Relaxed surfaces of Y3SbZr2Sn2 (I4/mmm)

Miller indices refer to the conventional cell with roughly a = 4.3 Å, c = 23.0 Å. A slab's termination, or an adsorbate's site, needn't be the most stable one. Unless it was free, the lattice is the bulk crystal's, which may come from another functional.

A (001) slab (2 Sb, 4 Sn, 6 Y and 4 Zr atoms), relaxed in r2SCAN with the first 8 atoms held:
16
Lattice="4.3754 0 0 0 8.7431 0 0 0 23.7989" pbc="T T F"
Y 0 4.364 10.645
Y 0 8.736 10.645
Sn 2.188 2.186 11.161
Sn 2.188 6.558 11.161
Zr 2.188 0.007 13.395
Zr 0 2.175 13.399
Zr 2.188 4.378 13.395
Zr 0 6.546 13.399
Sb 0 4.369 7.552
Sb 0 8.74 7.552
Y 2.188 2.183 7.917
Y 2.188 6.554 7.917
Sn 0 4.367 15.621
Sn 0 8.738 15.621
Y 2.188 2.184 16.087
Y 2.188 6.556 16.087
